Relaxed point defects in DyBO3 (P-1)

Each is one defect in a periodic cell, named by the atoms that it adds and removes. Nearby atoms may have rearranged, and its site needn't be the most stable one. Unless it was free, the lattice is the bulk crystal's, which may come from another functional.

One interstitial Be atom (B20BeDy20O60, charge -2), loosely relaxed in r2SCAN:
101
Lattice="8.088 -6.0208 -0.026 -6.0642 -6.967 5.9712 -8.3031 -5.1389 -5.9845" pbc="T T T"
O -7.034 -6.924 -5.275
O -5.043 -8.849 -5.186
Dy -4.803 -6.545 -4.895
O -3.299 -10.387 -4.778
O -0.876 -11.555 -4.746
B -8.208 -6.65 -4.613
Dy -1.137 -9.359 -4.433
B -4.446 -9.777 -4.331
B 1.747 -9.455 -4.148
O -8.779 -7.711 -3.9
O -2.747 -7.652 -3.928
O -5.11 -10.053 -3.185
O 0.748 -10.124 -3.222
O -5.383 -7.162 -2.869
O -3.365 -13.235 -2.831
Be 0.868 -8.61 -2.735
O 0.937 -5.961 -2.476
O -7.792 -9.57 -2.166
O -1.756 -9.572 -2.198
B 0.061 -7.094 -2.118
O -3.539 -3.516 -2.052
B -4.045 -13.464 -1.671
Dy -9.398 -7.915 -1.663
Dy -3.232 -7.873 -1.694
B -6 -7.418 -1.702
Dy -7.344 -13.937 -1.647
Dy 3.065 -7.799 -1.577
B 1.686 -4.925 -1.587
B -8.393 -10.606 -1.452
B -2.297 -10.623 -1.489
O -7.693 -11.768 -1.392
O -1.539 -11.75 -1.402
O -3.527 -5.727 -1.357
B -4.21 -4.564 -1.416
O -5.247 -12.896 -1.332
O -1.094 -6.794 -1.318
O 0.865 -8.247 -1.16
O -7.168 -6.848 -1.249
O 5.163 -6.75 -1.158
Dy 0.436 -10.659 -1.087
Dy -5.687 -10.638 -1.126
Dy -1.51 -4.555 -1.109
Dy -11.82 -10.603 -1.017
O 2.726 -5.71 -0.999
O -3.422 -14.311 -0.757
O -3.448 -10.349 -0.787
O 2.703 -10.292 -0.79
O -5.364 -8.287 -0.812
O -1.184 -2.244 -0.796
O -9.534 -10.292 -0.745
O 0.71 -4.275 -0.685
O -8.936 -7.78 0.6
O -5.097 -15.906 0.665
O -7.028 -13.857 0.684
O -7.032 -9.875 0.703
O -0.864 -9.886 0.688
O -2.874 -7.89 0.653
O 3.259 -7.916 0.821
O -2.866 -3.86 0.774
Dy -0.623 -7.573 0.925
O -5.242 -11.318 1.127
Dy -6.71 -7.591 1.058
Dy 5.509 -7.544 1.082
O -2.788 -12.451 1.202
O 0.914 -11.339 1.214
O -1.095 -5.333 1.226
Dy -4.808 -13.684 1.31
O -8.87 -12.404 1.342
O -11.285 -11.173 1.337
O 1.342 -6.467 1.34
O -4.715 -6.427 1.302
B -8.177 -13.572 1.38
B -1.924 -13.48 1.385
B -4.006 -7.582 1.371
B 2.064 -7.609 1.426
B -6.382 -10.73 1.613
B -0.261 -10.738 1.63
Dy -3.07 -10.327 1.573
Dy 3.094 -10.286 1.597
Dy 1.119 -4.25 1.55
Dy -9.131 -10.22 1.659
B -2.244 -4.73 1.686
O 1.419 -8.677 2.055
O -4.603 -8.616 2.091
O -2.222 -14.399 2.338
O -0.935 -10.962 2.77
O -6.995 -10.894 2.803
O -2.869 -4.921 2.867
O -1.288 -8.075 3.019
O -7.341 -8.121 3.087
O -3.718 -10.739 3.669
O 2.544 -10.482 3.799
B -1.847 -8.285 4.225
Dy -5.122 -8.945 4.328
B -7.879 -8.311 4.309
B 1.911 -11.532 4.489
O -5.489 -6.675 4.574
O -3.03 -7.749 4.721
Dy -1.556 -11.451 4.874
O 0.753 -11.168 5.145
O -1.195 -9.122 5.138

One interstitial Be atom (B20BeDy20O60, charge -1, atomic moments summing to 0.7 μB), loosely relaxed in r2SCAN:
101
Lattice="8.088 -6.0208 -0.026 -6.0642 -6.967 5.9712 -8.3031 -5.1389 -5.9845" pbc="T T T"
O -7.028 -6.925 -5.262
O -5.043 -8.873 -5.193
Dy -4.784 -6.603 -4.911
O -3.286 -10.384 -4.777
O -0.837 -11.523 -4.687
B -8.194 -6.643 -4.591
Dy -1.187 -9.329 -4.45
B -4.446 -9.793 -4.332
B 1.654 -9.738 -4.319
O -8.787 -7.701 -3.893
O -2.748 -7.651 -3.928
O -5.108 -10.072 -3.19
O 0.866 -10.086 -3.19
O -5.39 -7.166 -2.868
O -3.359 -13.231 -2.82
Be 0.807 -8.592 -2.692
O 0.924 -5.921 -2.48
O -7.795 -9.566 -2.165
O -1.713 -9.572 -2.205
B 0.071 -7.046 -2.105
O -3.559 -3.505 -2.082
B -4.036 -13.466 -1.66
Dy -3.228 -7.867 -1.68
B -5.997 -7.425 -1.696
Dy -7.344 -13.932 -1.65
Dy -9.392 -7.913 -1.644
B 1.685 -4.899 -1.586
B -8.388 -10.609 -1.455
B -2.272 -10.615 -1.487
Dy 3.064 -7.781 -1.524
O -7.677 -11.762 -1.389
O -1.519 -11.745 -1.384
O -3.532 -5.713 -1.359
B -4.214 -4.551 -1.422
O -5.234 -12.899 -1.3
O -1.093 -6.771 -1.328
O -7.169 -6.858 -1.233
O 5.139 -6.75 -1.174
Dy -11.8 -10.618 -1.098
Dy -5.668 -10.631 -1.133
O 0.842 -8.235 -1.149
Dy -1.506 -4.534 -1.109
Dy 0.45 -10.675 -1.035
O 2.722 -5.702 -1.01
O -3.418 -14.326 -0.753
O -9.538 -10.307 -0.752
O -3.425 -10.326 -0.796
O 2.707 -10.266 -0.782
O -5.357 -8.286 -0.805
O -1.184 -2.212 -0.783
O 0.714 -4.241 -0.689
O -5.076 -15.949 0.687
O -7.016 -13.875 0.697
O -7.026 -9.87 0.698
O -0.858 -9.871 0.698
O -2.87 -7.879 0.666
O -8.958 -7.839 0.656
O 3.271 -7.896 0.834
O -2.862 -3.841 0.763
Dy -0.616 -7.556 0.933
O -5.235 -11.307 1.128
Dy -6.71 -7.587 1.07
Dy 5.52 -7.538 1.097
O -2.771 -12.439 1.229
O 0.907 -11.331 1.213
O -1.088 -5.315 1.212
Dy -4.796 -13.621 1.301
O -8.864 -12.407 1.335
O -11.323 -11.28 1.301
O 1.341 -6.462 1.342
O -4.72 -6.419 1.31
B -8.169 -13.569 1.381
B -1.992 -13.536 1.367
B -4.009 -7.573 1.378
B 2.072 -7.597 1.438
B -6.379 -10.719 1.612
B -0.262 -10.725 1.643
Dy -3.062 -10.307 1.57
Dy 3.107 -10.273 1.594
Dy -9.111 -10.225 1.633
Dy 1.111 -4.254 1.553
B -2.236 -4.713 1.664
O 1.436 -8.67 2.066
O -4.609 -8.61 2.092
O -2.463 -14.518 2.212
O -7.002 -10.882 2.797
O -0.927 -10.942 2.786
O -2.862 -4.917 2.844
O -1.264 -8.066 3.026
O -7.381 -8.132 3.073
O -3.711 -10.719 3.674
O 2.557 -10.485 3.805
B -1.838 -8.289 4.221
Dy -5.12 -8.936 4.337
B -7.891 -8.307 4.307
B 1.915 -11.534 4.49
O -5.486 -6.677 4.577
O -3.029 -7.763 4.705
Dy -1.558 -11.447 4.859
O -1.189 -9.13 5.136
O 0.76 -11.17 5.154

One interstitial Be atom (B20BeDy20O60, charge +1, atomic moments summing to 0.7 μB), loosely relaxed in r2SCAN:
101
Lattice="8.088 -6.0208 -0.026 -6.0642 -6.967 5.9712 -8.3031 -5.1389 -5.9845" pbc="T T T"
O -7.058 -6.988 -5.26
O -5.052 -8.974 -5.247
Dy -4.878 -6.635 -4.942
O -3.242 -10.403 -4.788
O -0.822 -11.571 -4.62
B -8.199 -6.702 -4.547
B -4.408 -9.822 -4.335
B 1.707 -9.785 -4.329
Dy -1.03 -9.446 -4.34
O -2.674 -7.766 -3.854
O -8.781 -7.751 -3.845
O 1.063 -10.051 -3.172
O -5.028 -10.037 -3.159
O -3.444 -13.232 -2.891
O -5.403 -7.187 -2.894
O 0.64 -7.195 -2.932
O -7.736 -9.692 -2.161
O -1.597 -9.546 -2.125
O -3.609 -3.466 -2.122
B -4.053 -13.433 -1.704
B -6.004 -7.411 -1.71
B 0.073 -7.409 -1.727
Dy -9.35 -7.899 -1.629
Dy -3.217 -7.869 -1.614
Dy 2.865 -7.848 -1.632
B -4.216 -4.537 -1.456
B 1.907 -4.519 -1.465
O -1.54 -11.756 -1.38
B -8.367 -10.613 -1.37
B -2.225 -10.591 -1.448
O -3.503 -5.687 -1.428
O 2.599 -5.682 -1.4
O -5.234 -12.874 -1.256
O -7.191 -6.874 -1.256
O -1.084 -6.826 -1.25
O 5.034 -6.793 -1.248
O -7.684 -11.817 -1.126
Dy -11.753 -10.59 -1.095
Dy -5.592 -10.558 -1.112
Dy 0.462 -10.6 -1.101
Dy -1.5 -4.532 -1.131
O -3.388 -14.258 -0.779
O -3.381 -10.26 -0.776
O 2.718 -10.265 -0.794
O -5.334 -8.24 -0.801
O 0.74 -8.244 -0.821
O 0.748 -4.214 -0.79
O -1.242 -2.205 -0.77
O -9.501 -10.272 -0.697
Be -7.527 -12.241 0.37
O -7.071 -13.795 0.637
O -5.007 -15.889 0.746
O -6.99 -9.805 0.702
O -2.854 -7.868 0.728
O 3.249 -7.86 0.696
O -0.897 -9.889 0.778
O -8.963 -7.876 0.756
O -2.855 -3.853 0.751
Dy -0.612 -7.54 1.039
Dy -4.688 -13.525 1.067
O 0.944 -11.3 1.145
Dy -6.694 -7.56 1.065
Dy 5.486 -7.549 1.054
O -11.269 -11.3 1.223
O -5.081 -11.231 1.215
O -1.033 -5.273 1.185
O -8.844 -12.486 1.3
O -4.693 -6.376 1.313
O 1.39 -6.412 1.336
B -8.213 -13.716 1.442
B -2.004 -13.549 1.43
O -2.668 -12.375 1.409
B 2.096 -7.563 1.379
B -3.998 -7.526 1.418
B -6.44 -10.887 1.524
Dy 3.12 -10.256 1.565
Dy -3.058 -10.212 1.592
Dy 1.117 -4.259 1.589
B -0.164 -10.67 1.673
Dy -9.105 -10.146 1.673
B -2.191 -4.689 1.659
O 1.478 -8.626 2.043
O -2.65 -14.594 2.107
O -4.617 -8.547 2.129
O -7.004 -10.939 2.802
O -2.777 -4.891 2.86
O -0.559 -10.747 2.968
O -7.352 -8.102 3.109
O -1.189 -8.021 3.136
O 2.537 -10.506 3.798
O -3.516 -10.437 3.837
Dy 0.85 -8.975 4.167
Dy -5.197 -8.815 4.318
B -7.95 -8.32 4.298
B -1.835 -8.28 4.295
B 1.941 -11.522 4.558
O -3.015 -7.721 4.736
O -5.445 -6.649 4.682
Dy -1.466 -11.498 4.873
O -1.208 -9.143 5.208
O 0.817 -11.168 5.278

One interstitial Zn atom (B20Dy20O60Zn, charge +2), loosely relaxed in r2SCAN:
101
Lattice="8.088 -6.0208 -0.026 -6.0642 -6.967 5.9712 -8.3031 -5.1389 -5.9845" pbc="T T T"
O -5.065 -8.966 -5.257
O -7.06 -6.969 -5.23
O -3.253 -10.403 -4.811
Dy -4.906 -6.611 -4.786
O -0.816 -11.53 -4.622
B -8.212 -6.67 -4.534
Dy -1.089 -9.359 -4.399
B -4.399 -9.792 -4.34
B 1.663 -9.793 -4.326
O -2.757 -7.691 -4.033
O -8.806 -7.726 -3.85
Zn -1.423 -6.13 -3.309
O 1.039 -10.011 -3.156
O -4.978 -9.977 -3.131
O 0.285 -7.243 -3.067
O -3.37 -13.247 -2.881
O -5.455 -7.204 -2.792
O -1.693 -9.51 -2.169
O -7.712 -9.54 -2.122
O -3.561 -3.482 -2.131
Dy -7.281 -13.94 -1.78
B -4.013 -13.471 -1.729
B 0.009 -7.45 -1.741
Dy -3.352 -7.97 -1.633
Dy -9.344 -7.884 -1.614
Dy 2.948 -7.904 -1.603
B -6.075 -7.447 -1.62
B -8.337 -10.603 -1.463
B -2.254 -10.578 -1.455
O -3.444 -5.714 -1.506
O 2.537 -5.744 -1.452
B -4.181 -4.568 -1.501
B 1.89 -4.553 -1.45
O -7.631 -11.76 -1.421
O -1.523 -11.716 -1.389
O -5.189 -12.887 -1.304
O -1.124 -6.808 -1.25
O 5.044 -6.826 -1.266
O -7.23 -6.861 -1.17
Dy -11.754 -10.624 -1.09
Dy -5.656 -10.612 -1.119
Dy 0.47 -10.595 -1.116
O 0.748 -8.216 -0.887
Dy -1.514 -4.459 -0.917
O -3.394 -14.327 -0.809
O -9.498 -10.297 -0.786
O -5.335 -4.294 -0.798
O 0.732 -4.231 -0.767
O -3.405 -10.292 -0.748
O -5.418 -8.304 -0.732
O -1.225 -2.213 -0.716
O -9.291 -14.181 -0.536
O -7.05 -13.952 0.508
O -5.038 -15.945 0.706
O -0.872 -9.876 0.743
O -2.854 -7.897 0.725
O 3.269 -7.852 0.695
B -8.435 -13.766 0.774
O -7.024 -9.928 0.81
O -9.006 -7.941 0.795
O -2.867 -3.865 0.804
Dy -4.746 -13.642 0.959
Dy -6.74 -7.593 1.122
Dy -0.605 -7.58 1.107
Dy 5.502 -7.52 1.091
O -8.883 -12.468 1.188
O -5.213 -11.378 1.204
O 0.922 -11.333 1.197
O -2.782 -12.471 1.289
O -11.305 -11.315 1.253
O -4.734 -6.457 1.301
O 1.395 -6.405 1.33
O -1.048 -5.293 1.258
B -2.086 -13.623 1.415
B -4.015 -7.601 1.413
B 2.102 -7.559 1.357
B -6.38 -10.815 1.64
B -0.246 -10.753 1.642
Dy -9.195 -10.273 1.56
Dy -3.004 -10.306 1.617
Dy 3.093 -10.323 1.563
Dy 1.137 -4.232 1.635
B -2.231 -4.734 1.711
O 1.475 -8.635 1.991
O -2.745 -14.653 2.106
O -4.597 -8.641 2.137
O -7.024 -11.184 2.815
O -0.887 -10.99 2.807
O -2.874 -5.001 2.85
O -7.293 -8.206 3.145
O -1.154 -8.2 3.222
O 2.553 -10.485 3.788
O -3.52 -10.466 3.876
B -7.928 -8.36 4.316
Dy -5.128 -8.802 4.37
B -1.729 -8.269 4.431
B 1.936 -11.53 4.491
O -5.417 -6.649 4.614
O -2.931 -7.787 4.848
Dy -1.477 -11.561 4.851
O 0.766 -11.241 5.146

One interstitial Zn atom (B20Dy20O60Zn), loosely relaxed in r2SCAN:
101
Lattice="8.088 -6.0208 -0.026 -6.0642 -6.967 5.9712 -8.3031 -5.1389 -5.9845" pbc="T T T"
O -4.992 -8.874 -5.155
O -6.98 -6.865 -5.205
Dy -4.736 -6.617 -4.878
O -3.209 -10.362 -4.763
O -0.804 -11.498 -4.631
B -8.152 -6.611 -4.536
B 1.711 -9.855 -4.353
Dy -1.054 -9.294 -4.351
B -4.363 -9.774 -4.302
O -8.739 -7.69 -3.867
O -2.667 -7.629 -3.899
O 1.099 -10.135 -3.197
O -4.991 -10.039 -3.138
O 0.154 -7.548 -3.128
O -3.327 -13.208 -2.896
O -5.348 -7.16 -2.817
O -7.714 -9.539 -2.138
O -1.641 -9.521 -2.12
O -3.583 -3.446 -2.105
B -3.993 -13.455 -1.763
B -0.074 -7.562 -1.779
Dy -7.381 -13.931 -1.699
B -5.998 -7.411 -1.662
Dy -9.313 -7.879 -1.648
Dy -3.253 -7.852 -1.647
B -8.337 -10.593 -1.464
Dy 2.949 -7.766 -1.55
B 1.858 -4.664 -1.514
O -7.637 -11.753 -1.412
O -1.51 -11.725 -1.367
B -2.237 -10.579 -1.425
O -3.482 -5.655 -1.357
B -4.199 -4.506 -1.43
O -5.174 -12.892 -1.328
O -7.178 -6.844 -1.224
O -1.104 -6.836 -1.2
O 5.081 -6.793 -1.233
Dy -11.752 -10.651 -1.138
Dy -5.649 -10.593 -1.149
Dy 0.489 -10.583 -1.138
O 2.734 -5.66 -1.012
Dy -1.519 -4.475 -0.982
O -3.377 -14.335 -0.855
O 0.76 -8.237 -0.907
O -9.463 -14.272 -0.791
O -9.498 -10.284 -0.791
O 2.734 -10.235 -0.769
O -5.367 -8.271 -0.758
O -1.198 -2.199 -0.764
O -3.396 -10.29 -0.746
O 0.784 -4.108 -0.645
O -7.009 -13.879 0.589
O -4.998 -15.99 0.69
O -7.068 -9.851 0.719
O -0.868 -9.868 0.725
O -2.866 -7.879 0.724
O -9.018 -7.888 0.761
O 3.271 -7.86 0.775
O -2.852 -3.817 0.776
Dy -4.745 -13.732 0.866
O -5.305 -11.362 1.097
Dy -6.728 -7.558 1.094
Dy -0.594 -7.549 1.054
Dy 5.547 -7.487 1.058
O -2.814 -12.444 1.232
O -11.234 -11.305 1.203
O 0.937 -11.31 1.173
O -1.057 -5.271 1.223
B -8.127 -13.572 1.339
O -8.811 -12.401 1.307
B -2.091 -13.574 1.391
B -4.021 -7.595 1.416
B 2.098 -7.559 1.431
O -4.732 -6.439 1.351
O 1.382 -6.411 1.395
B -6.434 -10.718 1.563
B -0.233 -10.733 1.625
Dy -2.983 -10.278 1.636
Dy 3.097 -10.283 1.582
Dy -9.184 -10.239 1.602
Dy 1.181 -4.207 1.597
B -2.221 -4.691 1.676
O -2.727 -14.594 2.124
O -4.617 -8.652 2.113
O 1.469 -8.639 2.057
O -6.984 -10.992 2.792
O -0.863 -10.979 2.79
O -2.863 -4.933 2.827
Zn -5.493 -12.416 3.107
O -7.352 -8.161 3.089
O -1.235 -8.122 3.082
O 2.558 -10.455 3.814
O -3.467 -10.488 3.87
B -7.917 -8.33 4.293
B -1.825 -8.321 4.277
Dy -5.081 -8.836 4.391
B 1.938 -11.503 4.512
O -5.455 -6.646 4.585
O -2.993 -7.748 4.735
Dy -1.48 -11.442 4.9
O 0.798 -11.172 5.2

One interstitial Zn atom (B20Dy20O60Zn, charge -2), loosely relaxed in r2SCAN:
101
Lattice="8.088 -6.0208 -0.026 -6.0642 -6.967 5.9712 -8.3031 -5.1389 -5.9845" pbc="T T T"
O -5.042 -8.911 -5.208
O -6.983 -6.864 -5.177
O -3.258 -10.365 -4.769
Dy -4.583 -6.618 -4.844
O -0.831 -11.479 -4.641
B -8.164 -6.586 -4.541
Dy -1.161 -9.257 -4.434
B 1.723 -9.935 -4.334
B -4.417 -9.783 -4.321
O -8.792 -7.664 -3.883
O -2.601 -7.559 -3.763
O 1.217 -10.299 -3.155
O -5.049 -10.028 -3.16
Zn -0.118 -5.587 -3.007
O -3.393 -13.22 -2.865
O 0.635 -7.722 -2.867
O -5.306 -7.157 -2.814
O -1.582 -9.578 -2.163
O -7.755 -9.544 -2.18
O -3.598 -3.521 -2.143
B -4.035 -13.452 -1.702
B -5.957 -7.415 -1.662
B 1.486 -4.78 -1.731
Dy -7.43 -13.967 -1.608
Dy -9.36 -7.914 -1.647
Dy -3.184 -7.861 -1.628
Dy 2.863 -7.877 -1.609
B 0.086 -7.681 -1.617
B -8.362 -10.599 -1.495
B -2.225 -10.603 -1.468
O -7.654 -11.752 -1.431
O -1.529 -11.766 -1.374
B -4.173 -4.563 -1.406
O 2.459 -5.771 -1.287
O -3.42 -5.682 -1.285
O -5.189 -12.862 -1.248
O -1.02 -6.991 -1.153
O -7.161 -6.873 -1.232
O 4.928 -6.807 -1.187
Dy -11.804 -10.653 -1.114
Dy -5.672 -10.584 -1.148
Dy 0.477 -10.642 -1.144
Dy -1.486 -4.403 -1.046
O -3.429 -14.354 -0.816
O -9.529 -10.286 -0.832
O -3.395 -10.277 -0.829
O -5.33 -8.263 -0.755
O -1.269 -2.1 -0.812
O 2.758 -10.289 -0.744
O 0.802 -8.372 -0.649
O 0.707 -4.073 -0.616
O -7.002 -14.061 0.574
O -7.095 -9.768 0.604
O -0.965 -9.873 0.712
O -9.051 -7.847 0.698
O -5.027 -16.035 0.768
O -2.899 -7.858 0.784
O 3.233 -7.85 0.787
O -2.866 -3.782 0.772
Dy -4.805 -13.73 0.999
O -11.223 -11.33 1.143
O -5.275 -11.149 1.111
Dy -0.619 -7.55 1.101
Dy -6.775 -7.498 1.101
Dy 5.507 -7.478 1.068
O -2.872 -12.455 1.243
O -8.756 -12.365 1.242
O 0.866 -11.265 1.19
O -1.104 -5.273 1.202
O -4.766 -6.368 1.328
B -2.119 -13.575 1.362
B -4.069 -7.531 1.422
O 1.358 -6.385 1.386
B 2.066 -7.537 1.45
B -0.338 -10.721 1.619
B -6.378 -10.454 1.575
Dy -9.157 -10.254 1.563
Dy -3.112 -10.277 1.578
Dy 3.062 -10.219 1.604
Dy 1.14 -4.17 1.565
B -7.786 -13.355 1.69
B -2.258 -4.685 1.657
O -2.694 -14.617 2.098
O -4.712 -8.556 2.117
O 1.457 -8.591 2.137
O -0.989 -10.978 2.771
O -6.924 -10.405 2.826
O -2.903 -4.918 2.818
O -1.248 -8.107 3.116
O -7.515 -7.832 3.111
O -3.694 -10.575 3.718
O 2.498 -10.47 3.837
B -1.88 -8.353 4.277
B -8.018 -8.199 4.29
Dy -5.142 -8.881 4.389
B 1.871 -11.55 4.495
O -5.463 -6.657 4.594
O -3.039 -7.772 4.726
Dy -1.715 -11.522 4.802
O 0.69 -11.272 5.131
O -1.254 -9.225 5.161

One interstitial Zn atom (B20Dy20O60Zn, charge -4), loosely relaxed in r2SCAN:
101
Lattice="8.088 -6.0208 -0.026 -6.0642 -6.967 5.9712 -8.3031 -5.1389 -5.9845" pbc="T T T"
O -5.16 -8.919 -5.167
O -7.162 -6.96 -4.968
O -3.298 -10.328 -4.913
Dy -4.844 -6.593 -4.798
Dy -1.115 -9.358 -4.496
O -1.089 -11.644 -4.37
B 1.639 -9.834 -4.284
B -4.405 -9.743 -4.323
O -2.701 -7.69 -3.887
O -9.459 -8.369 -3.803
B -7.88 -6.027 -3.83
O -3.785 -13.136 -3.031
O -4.758 -9.919 -3.041
O 1.63 -9.547 -2.907
O 0.692 -6.995 -2.814
O -5.294 -7.143 -2.694
O -1.552 -9.571 -2.222
O -7.553 -9.553 -2.131
O -3.626 -3.553 -2.114
B -4.072 -13.403 -1.758
Dy -3.217 -7.935 -1.653
Dy 2.79 -7.923 -1.723
Dy -9.103 -7.766 -1.674
B 0.086 -7.351 -1.669
Dy -7.31 -13.999 -1.615
B -8.263 -10.578 -1.468
B -5.892 -7.445 -1.511
B 1.89 -4.507 -1.451
O -7.623 -11.771 -1.411
B -2.158 -10.563 -1.442
O -3.474 -5.745 -1.373
O 2.578 -5.664 -1.374
B -4.204 -4.598 -1.397
O -1.504 -11.724 -1.296
Dy 0.603 -10.685 -1.341
O 4.997 -6.82 -1.257
O -1.126 -6.855 -1.234
O -5.229 -12.921 -1.14
Dy -5.594 -10.593 -1.125
Dy -11.679 -10.419 -1.119
Dy -1.543 -4.573 -1.109
O -7.02 -6.897 -0.956
O -3.258 -14.174 -0.937
O -1.233 -2.2 -0.907
O -9.505 -14.298 -0.757
O -9.421 -10.219 -0.833
O -3.302 -10.227 -0.757
O 0.723 -8.193 -0.764
O 0.734 -4.164 -0.782
O -5.243 -8.358 -0.693
O -5.327 -4.33 -0.665
Zn -13.56 -12.029 0.267
O 3.176 -7.857 0.619
O -7.023 -13.874 0.715
O -6.997 -9.937 0.717
O -0.874 -9.823 0.722
O -8.976 -7.789 0.65
O -2.886 -3.829 0.653
O -4.949 -15.676 0.839
O -2.849 -7.906 0.752
Dy 5.466 -7.621 0.992
Dy -4.695 -13.541 1.112
O -11.232 -11.247 1.138
Dy -0.601 -7.508 1.08
O -1.051 -5.311 1.107
O -5.113 -11.235 1.16
O 0.938 -11.248 1.185
O -4.716 -6.424 1.24
B -2.009 -13.524 1.347
O -2.717 -12.363 1.317
B -8.176 -13.587 1.401
O -8.896 -12.446 1.363
B -4.025 -7.561 1.375
Dy -6.778 -7.492 1.351
B 2.118 -7.535 1.426
O 1.428 -6.356 1.437
B -6.335 -10.767 1.619
B -0.225 -10.676 1.607
Dy 3.205 -10.292 1.612
Dy -9.124 -10.22 1.618
Dy -2.969 -10.211 1.596
Dy 0.905 -4.128 1.571
B -2.015 -4.372 1.759
O -2.628 -14.549 2.046
O -4.631 -8.589 2.126
O 1.555 -8.58 2.179
O -6.903 -11.115 2.786
O -0.855 -10.91 2.797
O -7.98 -8.659 2.839
O -2.876 -4.914 2.768
O -1.242 -8.116 3.121
O -6.38 -6.869 3.538
O -3.549 -10.429 3.832
O 2.657 -10.659 3.867
B -8.125 -8.48 4.165
Dy -5.19 -8.765 4.308
B -1.846 -8.321 4.311
B 1.881 -11.792 4.356
O -3.034 -7.745 4.739
Dy -1.491 -11.513 4.843
O 0.775 -11.224 5.146

One interstitial Zn atom (B20Dy20O60Zn, charge -3, atomic moments summing to 0.8 μB), loosely relaxed in r2SCAN:
101
Lattice="8.088 -6.0208 -0.026 -6.0642 -6.967 5.9712 -8.3031 -5.1389 -5.9845" pbc="T T T"
O -5.042 -8.903 -5.213
O -6.981 -6.848 -5.168
O -3.26 -10.362 -4.783
Dy -4.569 -6.616 -4.838
O -0.834 -11.473 -4.627
B -8.164 -6.577 -4.534
Dy -1.158 -9.237 -4.428
B 1.737 -9.949 -4.334
B -4.412 -9.776 -4.331
O -8.787 -7.662 -3.88
O -2.604 -7.549 -3.754
O -5.04 -10.02 -3.169
O 1.264 -10.331 -3.148
Zn -0.116 -5.585 -3.005
O -3.383 -13.192 -2.866
O 0.531 -7.796 -2.864
O -5.318 -7.166 -2.814
O -1.572 -9.608 -2.188
O -7.753 -9.547 -2.182
O -3.589 -3.523 -2.145
B -4.025 -13.451 -1.704
B -5.957 -7.417 -1.655
B 1.471 -4.804 -1.742
Dy -7.435 -13.977 -1.606
Dy -9.36 -7.919 -1.649
Dy -3.178 -7.863 -1.625
Dy 2.85 -7.879 -1.621
B 0.043 -7.72 -1.599
B -8.359 -10.604 -1.496
B -2.214 -10.616 -1.48
O -7.65 -11.757 -1.44
O -1.511 -11.774 -1.36
B -4.164 -4.558 -1.397
O -5.187 -12.869 -1.259
O 2.454 -5.777 -1.276
O -3.438 -5.688 -1.268
Dy -5.669 -10.586 -1.161
Dy 0.491 -10.634 -1.15
O -7.157 -6.868 -1.222
O 4.908 -6.81 -1.183
Dy -11.805 -10.651 -1.102
O -1.084 -7.113 -1.081
Dy -1.441 -4.42 -1.075
O -3.381 -10.276 -0.851
O -3.4 -14.361 -0.849
O -9.526 -10.295 -0.837
O -1.264 -2.072 -0.82
O 2.765 -10.269 -0.738
O -5.332 -8.266 -0.749
O 0.823 -8.366 -0.636
O 0.727 -4.06 -0.608
O -7.022 -14.074 0.562
O -7.118 -9.771 0.592
O -0.965 -9.869 0.706
O -9.059 -7.866 0.694
O -5.03 -16.065 0.774
O -2.913 -7.859 0.808
O 3.231 -7.841 0.793
O -2.896 -3.774 0.804
Dy -4.852 -13.719 1.032
O -5.212 -11.024 1.037
O -11.203 -11.326 1.138
Dy -6.784 -7.499 1.106
Dy -0.624 -7.546 1.115
Dy 5.509 -7.486 1.057
O -8.748 -12.358 1.231
O -2.856 -12.447 1.224
O 0.86 -11.267 1.178
O -1.109 -5.266 1.215
O -4.783 -6.362 1.315
B -2.131 -13.577 1.352
B -4.08 -7.519 1.436
O 1.355 -6.379 1.396
B 2.063 -7.532 1.452
B -0.339 -10.718 1.611
B -6.339 -10.417 1.556
Dy -9.149 -10.255 1.576
Dy -3.118 -10.273 1.582
Dy 3.063 -10.218 1.604
Dy 1.14 -4.161 1.561
B -7.766 -13.331 1.698
B -2.271 -4.685 1.66
O -2.705 -14.613 2.101
O 1.457 -8.589 2.138
O -4.722 -8.528 2.144
O -0.978 -10.969 2.77
O -6.827 -10.34 2.82
O -2.914 -4.944 2.821
O -1.253 -8.113 3.125
O -7.559 -7.805 3.103
O -3.691 -10.585 3.708
O 2.491 -10.474 3.835
B -1.881 -8.359 4.286
B -8.032 -8.188 4.289
Dy -5.133 -8.896 4.383
B 1.868 -11.559 4.489
O -5.462 -6.662 4.582
O -3.034 -7.773 4.738
Dy -1.728 -11.519 4.793
O 0.686 -11.288 5.123
O -1.252 -9.232 5.168
